Relaxed structures from a DFT study of an adlayer of atomic B on Ru(10-15)

They can include metastable forms and reference structures, such as a clean host or a free molecule. Learned potentials proposed many of the starting structures, and made any amorphous part.

A slab (B32Ru80), relaxed in rev-vdW-DF2 with the first 40 atoms held:
112
Lattice="12.5651 0 0 -1.1695 10.7792 0 0 0 22.5" pbc="T T F"
Ru 6.883 0.747 6
Ru 6.591 3.442 6
Ru 6.299 6.136 6
Ru 6.006 8.831 6
Ru 0.308 0.034 6.134
Ru 0.016 2.728 6.134
Ru -0.276 5.423 6.134
Ru -0.569 8.118 6.134
Ru 4.544 1.856 6.804
Ru 4.252 4.551 6.804
Ru 3.96 7.246 6.804
Ru 3.667 9.941 6.804
Ru 10.535 1.143 6.937
Ru 10.242 3.838 6.937
Ru 9.95 6.533 6.937
Ru 9.657 9.227 6.937
Ru 2.498 0.271 7.607
Ru 2.205 2.966 7.607
Ru 1.913 5.661 7.607
Ru 1.621 8.355 7.607
Ru 8.196 2.252 7.741
Ru 7.903 4.947 7.741
Ru 7.611 7.642 7.741
Ru 7.318 10.337 7.741
Ru 0.159 1.381 8.411
Ru -0.134 4.075 8.411
Ru -0.426 6.77 8.411
Ru -0.718 9.465 8.411
Ru 6.149 0.667 8.544
Ru 5.857 3.362 8.544
Ru 5.564 6.057 8.544
Ru 5.272 8.752 8.544
Ru 10.385 2.49 9.214
Ru 10.092 5.185 9.214
Ru 9.8 7.88 9.214
Ru 9.508 10.574 9.214
Ru 3.81 1.777 9.348
Ru 3.518 4.471 9.348
Ru 3.225 7.166 9.348
Ru 2.933 9.861 9.348
Ru 8.303 0.931 9.996
Ru 7.463 8.954 9.991
Ru 1.762 0.189 10.116
Ru 1.429 2.91 10.089
Ru 8.037 3.622 10.051
Ru 1.179 5.54 10.104
Ru 7.784 6.315 10.096
Ru 0.883 8.316 10.092
Ru 5.95 1.978 10.848
Ru 5.765 4.684 10.797
Ru 5.391 7.377 10.84
Ru 5.098 10.08 10.787
Ru 11.937 1.283 10.935
Ru 11.396 6.714 10.941
Ru 11.095 9.373 10.928
Ru 11.707 3.947 10.966
Ru 3.933 0.399 11.59
Ru 3.577 3.062 11.588
Ru 3.334 5.88 11.575
Ru 3.026 8.551 11.583
Ru 8.719 10.532 11.626
Ru 9.637 2.421 11.692
Ru 9.368 5.068 11.787
Ru 9.213 7.819 11.82
Ru 1.078 6.947 12.249
Ru 1.495 1.515 12.407
Ru 0.698 9.61 12.429
Ru 6.82 8.863 12.523
Ru 7.646 0.684 12.599
B 5.262 3.738 12.621
Ru 1.315 4.3 12.557
B 11.833 5.414 12.566
B 5.216 5.666 12.575
Ru 7.34 3.436 12.768
Ru 7.237 6.239 12.933
B 4.961 9.646 12.954
Ru 11.82 2.496 13.317
Ru 10.723 10.595 13.333
B 9.955 1.175 13.458
B 8.667 9.598 13.472
B 2.647 2.811 13.565
Ru 4.605 7.443 13.556
B 2.961 0.716 13.663
Ru 11.643 7.628 13.741
B 5.948 0.325 13.904
Ru 4.728 2.035 13.876
B 2.197 5.955 13.858
B 8.257 7.963 13.851
Ru 3.887 4.687 14.032
B 2.534 7.72 14.019
Ru 3.083 9.842 13.973
B 9.823 8.601 14.132
B 8.477 2.046 14.249
B 10.002 2.738 14.245
Ru 10.707 4.845 14.244
B 0.316 5.567 14.189
B 9.661 6.93 14.231
B 6.888 1.689 14.302
B 5.692 5.771 14.345
B 8.732 3.84 14.387
B 8.712 5.526 14.363
B -0.372 9.662 14.43
B 1.092 0.727 14.507
B 0.222 3.871 14.523
B 7.182 4.753 14.546
B 1.095 8.689 14.547
B 1.067 7.014 14.566
B 1.228 2.446 14.776
B 1.148 10.334 14.777
B 2.967 2.892 15.221
B 5.674 4.254 15.249
B 4.428 3.355 15.707

A slab (B32Ru80), relaxed in rev-vdW-DF2 with the first 40 atoms held:
112
Lattice="12.5651 0 0 -1.1695 10.7792 0 0 0 22.5" pbc="T T F"
Ru 6.883 0.747 6
Ru 6.591 3.442 6
Ru 6.299 6.136 6
Ru 6.006 8.831 6
Ru 0.308 0.034 6.134
Ru 0.016 2.728 6.134
Ru -0.276 5.423 6.134
Ru -0.569 8.118 6.134
Ru 4.544 1.856 6.804
Ru 4.252 4.551 6.804
Ru 3.96 7.246 6.804
Ru 3.667 9.941 6.804
Ru 10.535 1.143 6.937
Ru 10.242 3.838 6.937
Ru 9.95 6.533 6.937
Ru 9.657 9.227 6.937
Ru 2.498 0.271 7.607
Ru 2.205 2.966 7.607
Ru 1.913 5.661 7.607
Ru 1.621 8.355 7.607
Ru 8.196 2.252 7.741
Ru 7.903 4.947 7.741
Ru 7.611 7.642 7.741
Ru 7.318 10.337 7.741
Ru 0.159 1.381 8.411
Ru -0.134 4.075 8.411
Ru -0.426 6.77 8.411
Ru -0.718 9.465 8.411
Ru 6.149 0.667 8.544
Ru 5.857 3.362 8.544
Ru 5.564 6.057 8.544
Ru 5.272 8.752 8.544
Ru 10.385 2.49 9.214
Ru 10.092 5.185 9.214
Ru 9.8 7.88 9.214
Ru 9.508 10.574 9.214
Ru 3.81 1.777 9.348
Ru 3.518 4.471 9.348
Ru 3.225 7.166 9.348
Ru 2.933 9.861 9.348
Ru 8.049 3.581 10.028
Ru 7.733 6.296 10.034
Ru 7.45 8.981 10.011
Ru 1.771 0.182 10.118
Ru 8.303 0.936 10.058
Ru 1.437 2.898 10.081
Ru 1.182 5.548 10.099
Ru 0.868 8.31 10.07
Ru 5.738 4.729 10.833
Ru 12.012 1.226 10.868
Ru 5.977 1.998 10.865
Ru 11.699 4.109 10.889
Ru 5.412 7.402 10.888
Ru 5.105 10.129 10.861
Ru 11.356 6.682 10.966
Ru 11.133 9.387 10.99
Ru 3.895 0.35 11.576
Ru 3.557 3.103 11.595
Ru 3.295 5.838 11.608
Ru 2.994 8.497 11.589
Ru 9.375 5.11 11.695
Ru 9.113 7.818 11.655
Ru 8.774 10.497 11.657
Ru 9.8 2.4 11.813
B -0.178 2.743 12.248
Ru 0.953 6.947 12.28
Ru 1.59 1.501 12.503
B 5.324 3.533 12.624
Ru 1.266 4.342 12.633
B 5.227 5.82 12.609
Ru 0.776 9.616 12.554
Ru 7.402 3.53 12.657
B 4.796 8.78 12.674
Ru 6.899 8.952 12.681
Ru 7.816 0.86 12.882
Ru 7.283 6.298 12.998
Ru 11.217 8.023 13.334
Ru 10.882 10.656 13.289
B 9.201 9.395 13.448
B 10.055 0.78 13.515
Ru 11.374 5.278 13.522
B 9.618 6.586 13.479
B 5.316 10.157 13.551
B 2.416 2.999 13.659
B 9.895 3.679 13.651
Ru 4.156 1.734 13.799
B 8.51 7.92 13.766
B 2.266 6.166 13.913
Ru 4.214 7.127 13.904
B 2.14 7.987 13.905
Ru 3.236 9.831 13.904
B 2.579 0.35 14.039
Ru 11.581 2.393 14.026
Ru 3.91 4.462 13.995
B 8.982 5.082 13.988
B 9.155 2.132 14.079
B 6.094 0.78 14.367
B 5.903 3.64 14.42
B 5.742 5.515 14.404
B 0.597 7.045 14.42
B 7.262 2.26 14.471
B 7.288 4.796 14.506
B 0.881 0.971 14.611
B 0.81 5.434 14.598
B 8.481 3.599 14.665
B 0.64 8.657 14.661
B 0.043 10.139 14.651
B 0.156 3.99 14.838
B 1.123 2.594 15.051
B 5.814 2.144 15.342
B 2.851 2.797 15.301
B 4.409 2.83 15.72

A slab (B32Ru80), relaxed in rev-vdW-DF2 with the first 40 atoms held:
112
Lattice="12.5651 0 0 -1.1695 10.7792 0 0 0 22.5" pbc="T T F"
Ru 6.883 0.747 6
Ru 6.591 3.442 6
Ru 6.299 6.136 6
Ru 6.006 8.831 6
Ru 0.308 0.034 6.134
Ru 0.016 2.728 6.134
Ru -0.276 5.423 6.134
Ru -0.569 8.118 6.134
Ru 4.544 1.856 6.804
Ru 4.252 4.551 6.804
Ru 3.96 7.246 6.804
Ru 3.667 9.941 6.804
Ru 10.535 1.143 6.937
Ru 10.242 3.838 6.937
Ru 9.95 6.533 6.937
Ru 9.657 9.227 6.937
Ru 2.498 0.271 7.607
Ru 2.205 2.966 7.607
Ru 1.913 5.661 7.607
Ru 1.621 8.355 7.607
Ru 8.196 2.252 7.741
Ru 7.903 4.947 7.741
Ru 7.611 7.642 7.741
Ru 7.318 10.337 7.741
Ru 0.159 1.381 8.411
Ru -0.134 4.075 8.411
Ru -0.426 6.77 8.411
Ru -0.718 9.465 8.411
Ru 6.149 0.667 8.544
Ru 5.857 3.362 8.544
Ru 5.564 6.057 8.544
Ru 5.272 8.752 8.544
Ru 10.385 2.49 9.214
Ru 10.092 5.185 9.214
Ru 9.8 7.88 9.214
Ru 9.508 10.574 9.214
Ru 3.81 1.777 9.348
Ru 3.518 4.471 9.348
Ru 3.225 7.166 9.348
Ru 2.933 9.861 9.348
Ru 8.296 0.914 10.005
Ru 8.051 3.615 10.037
Ru 7.456 8.941 9.975
Ru 1.763 0.194 10.123
Ru 1.425 2.906 10.091
Ru 1.18 5.538 10.107
Ru 7.79 6.311 10.104
Ru 0.896 8.323 10.093
Ru 5.954 1.976 10.841
Ru 5.757 4.706 10.787
Ru 5.391 7.37 10.846
Ru 5.09 10.097 10.814
Ru 11.406 6.714 10.897
Ru 11.105 9.368 10.94
Ru 11.922 1.288 10.962
Ru 11.71 3.941 10.963
Ru 3.933 0.424 11.593
Ru 3.569 3.056 11.591
Ru 3.335 5.885 11.582
Ru 3.04 8.556 11.593
Ru 8.734 10.477 11.594
Ru 9.648 2.367 11.726
Ru 9.413 5.082 11.811
Ru 9.233 7.799 11.841
Ru 1.069 6.962 12.248
Ru 1.464 1.536 12.422
Ru 0.724 9.623 12.429
B 11.921 5.472 12.508
Ru 6.813 8.834 12.502
Ru 7.7 0.673 12.649
B 5.2 3.815 12.612
Ru 1.316 4.298 12.57
B 5.233 5.708 12.595
Ru 7.286 3.454 12.67
Ru 7.272 6.213 13.073
B 5.073 9.738 13.084
Ru 11.693 2.492 13.37
Ru 10.736 10.552 13.352
B 9.983 0.872 13.484
B 8.655 9.594 13.496
B 3.003 0.799 13.647
B 2.656 2.795 13.58
B 9.591 3.485 13.631
Ru 4.629 7.474 13.567
Ru 11.642 7.784 13.74
Ru 4.773 2.111 13.892
B 2.22 6.021 13.863
B 9.557 6.787 13.906
B 2.547 7.807 13.93
B 8.203 7.968 13.883
B 6.032 0.463 13.98
Ru 3.86 4.718 14.046
Ru 3.136 9.932 13.963
B 8.809 1.913 14.132
B 8.727 5 14.111
B 9.77 8.512 14.142
B 7.017 1.927 14.214
Ru 10.896 5.053 14.211
B 0.442 5.599 14.157
B 5.673 5.745 14.395
B 1.079 0.743 14.524
B 0.194 3.853 14.508
B -0.317 9.731 14.491
B 1.09 7.089 14.55
B 1.139 8.759 14.553
B 8.152 3.331 14.673
B 7.09 4.663 14.651
B 1.201 2.45 14.773
B 1.202 10.408 14.779
B 2.885 2.919 15.253
B 5.535 4.305 15.366
B 4.317 3.377 15.776
